Relaxed surfaces of Bi2O5 (C2/c)

Miller indices refer to the conventional cell with roughly a = 13.4 Å, b = 5.1 Å, c = 5.8 Å, beta = 104.0°. A slab's termination, or an adsorbate's site, needn't be the most stable one. Unless it was free, the lattice is the bulk crystal's, which may come from another functional.

A (31-1) slab (16 Bi and 40 O atoms), relaxed in r2SCAN+rVV10:
56
Lattice="7.6069 0 0 1.3832 7.9081 0 0 0 27.9743" pbc="T T F"
O 0.892 1.554 7.556
O 7.729 2.544 7.654
O 8.485 5.954 8.007
O 3.579 6.534 8.92
O 6.14 0.584 9.08
Bi 1.688 7.534 9.093
Bi 5.535 7.819 9.075
O 2.525 3.731 9.224
O 5.994 5.614 9.341
Bi 8.11 4.383 9.395
Bi 4.17 4.686 9.878
O 1.422 1.063 10.115
O 5.128 2.877 10.265
O 1.209 6.177 10.674
O 4.056 0.184 11.191
O 7.791 3.591 11.353
O 3.915 5.359 11.744
Bi 1.086 1.87 12.001
O 6.74 0.878 12.072
Bi 4.859 1.976 12.146
O 2.936 2.725 12.18
O 6.692 5.938 12.577
Bi 8.573 6.692 12.746
O 2.895 7.748 12.756
Bi 4.848 6.785 12.865
O 5.739 3.389 13.305
O 1.877 4.955 13.344
O 4.197 0.641 13.826
O 0.775 2.25 14.148
O 4.478 5.844 14.631
O 8.223 7.41 14.67
Bi 1.508 4.014 15.11
O 3.46 3.051 15.218
Bi 5.389 4.107 15.228
O 7.27 4.861 15.397
O 2.036 0.166 15.794
Bi 7.72 0.915 15.828
O 5.839 2.013 15.903
Bi 3.886 1.021 15.973
O 2.441 5.441 16.23
O 6.171 7.208 16.621
O 0.916 2.707 16.783
O 5.146 4.622 17.3
O 7.451 0.014 17.709
O 3.55 1.827 17.86
Bi 2.185 6.113 18.096
O 7.968 5.185 18.633
Bi 5.852 6.416 18.58
O 3.83 7.068 18.75
O 6.439 2.307 18.895
Bi 0.82 2.98 18.899
Bi 4.668 3.265 18.881
O 2.776 4.266 19.054
O 5.477 4.845 19.967
O 4.849 0.347 20.321
O 4.08 1.337 20.419

A (001) slab (8 Bi and 20 O atoms), relaxed in r2SCAN+rVV10 with the first 12 atoms held:
28
Lattice="5.005 0 0 2.5025 6.7015 0 0 0 25.2521" pbc="T T F"
Bi 6.293 3.627 10.592
O 5.317 1.822 10.708
Bi 1.288 0.017 10.824
O 4.595 4.736 11.416
O 2.979 0.795 11.703
O 2.026 3.577 12.482
O 2.912 6.339 12.77
Bi 3.717 4.356 13.362
O 4.693 2.551 13.478
Bi 3.717 0.746 13.594
O 5.415 5.464 14.185
O 2.026 1.524 14.473
O 2.435 4.92 7.002
O 4.133 1.16 7.306
Bi 3.657 3.234 7.693
Bi 6.254 6.083 8.158
O 5.369 4.115 8.711
O 1.897 0.028 8.848
O 2.846 2.843 9.521
O 7.084 5.681 10.051
O 2.96 4.379 15.268
O 4.567 0.382 15.594
Bi 6.168 5.038 16.141
O 5.219 3.176 16.32
Bi 1.327 1.361 16.35
O 4.77 6.273 17.102
O 2.801 2.788 17.735
O 2.319 3.908 18.044

A (111) slab (12 Bi and 30 O atoms), relaxed in r2SCAN+rVV10 with the first 18 atoms held:
42
Lattice="7.1535 0 0 -0.3855 7.5971 0 0 0 24.4827" pbc="T T F"
O 0.781 3.062 10.415
O 4.952 2.312 10.649
Bi 2.753 6.341 10.725
Bi 2.92 2.59 10.776
O 5.997 5.124 11.053
O 3.057 4.501 11.528
Bi 6.135 7.036 11.805
Bi 6.302 3.285 11.856
O 4.102 7.314 11.932
O 1.12 6.563 12.166
O 2.708 1.696 12.586
O 6.965 1.393 12.684
O 0.724 3.843 13.316
O 4.981 3.541 13.414
O 6.183 6.271 13.834
Bi 1.387 1.952 14.144
O 3.201 5.52 14.068
Bi 1.169 5.798 14.195
Bi 4 2.499 7.096
O 6.598 6.322 7.332
O 0.947 1.676 7.435
Bi 4.497 6.186 7.378
O 4.816 0.693 7.495
O 5.572 3.701 7.656
Bi 0.513 3.715 8.321
Bi 0.825 0.032 8.568
O 2.879 3.203 8.761
O 1.398 5.851 9.119
O 4.279 6.094 9.372
O 2.495 0.645 9.894
O 6.685 0.436 10.028
O 1.779 0.132 14.906
Bi 4.669 2.726 15.249
O 2.6 3.018 15.388
Bi 4.635 6.28 15.364
O 4.576 0.778 15.639
O 6.966 2.244 15.584
O 5.066 4.368 16.329
O 0.709 5.661 16.52
O -0.199 6.456 16.89
O -0.018 1.503 17.113
O 0.846 0.663 17.215

A (21-1) slab (24 Bi and 60 O atoms), relaxed in r2SCAN+rVV10 with the first 37 atoms held:
84
Lattice="7.6069 0 0 -1.5475 14.0014 0 0 0 24.8744" pbc="T T F"
O 2.431 2.974 10.507
O 5.971 11.465 10.477
O 1.374 0.317 10.595
O 3.805 5.866 10.719
O 4.824 8.693 10.666
Bi 0.528 3.684 10.847
Bi 4.283 3.705 10.899
Bi 1.875 6.88 10.92
Bi 5.728 6.858 10.868
O 6.206 4.698 11.048
O 5.187 1.87 11.101
O 1.03 10.246 11.172
O -0.027 7.59 11.26
O 2.492 13.1 11.291
O 1.295 5.177 12.221
O 2.757 8.031 12.34
O 3.814 10.687 12.252
O 0.148 2.405 12.411
O 5.188 13.579 12.464
Bi 1.051 0.57 12.613
Bi 1.912 11.397 12.592
Bi 5.666 11.419 12.644
Bi 4.806 0.591 12.665
O -1.037 9.584 12.846
O -0.018 12.411 12.793
O 3.96 3.958 12.917
O 2.904 1.302 13.005
O 5.423 6.812 13.035
O 6.744 4.399 13.997
O 2.678 12.89 13.966
O 5.688 1.743 14.085
O 0.512 7.291 14.208
O 1.531 10.118 14.155
Bi 4.842 5.109 14.337
Bi 0.99 5.13 14.388
Bi 2.435 8.284 14.358
Bi 6.189 8.305 14.409
O 6.209 5.292 6.518
O 2.991 5.621 6.766
Bi 3.292 3.071 7.207
O 1.157 3.528 7.331
Bi 0.662 5.635 7.491
O 4.565 8.301 7.523
Bi 7.127 1.808 7.646
Bi 4.741 6.204 7.572
O 1.123 0.466 7.753
O 5.662 11.546 7.855
O 3.962 1.429 8.306
O -0.407 9.162 8.547
O 4.31 4.214 8.699
O 0.853 12.028 8.774
O 6.264 6.47 8.917
Bi 5.19 9.821 8.903
O 3.232 10.755 8.858
O 6.37 0.086 8.961
Bi -1 12.993 9.138
Bi 2.721 13.516 9.083
O 2.146 8.012 9.217
Bi 1.339 9.972 9.207
O 7.033 2.875 9.376
O 1.152 5.341 9.595
O 2.891 6.116 14.735
O 5.369 11.646 14.69
O 0.8 0.492 14.763
O 4.26 9.049 14.908
O 1.985 3.435 15.081
O 5.693 6.574 15.58
O 4.575 3.83 16.016
Bi 5.465 1.988 16.06
O 0.488 11.922 16.083
Bi 2.453 12.719 16.095
Bi -1.328 12.847 16.102
O 3.537 0.931 16.24
Bi 1.53 1.85 16.3
O -0.078 9.186 16.277
O 4.408 13.946 16.43
O 1.047 8.644 16.465
O 7.28 2.752 16.666
O 4.025 11.036 17.213
O 1.056 0.235 17.473
O 5.101 11.558 17.654
O 2.415 4.323 17.813
O 2.545 2.97 18.031
O 3.447 4.964 18.045
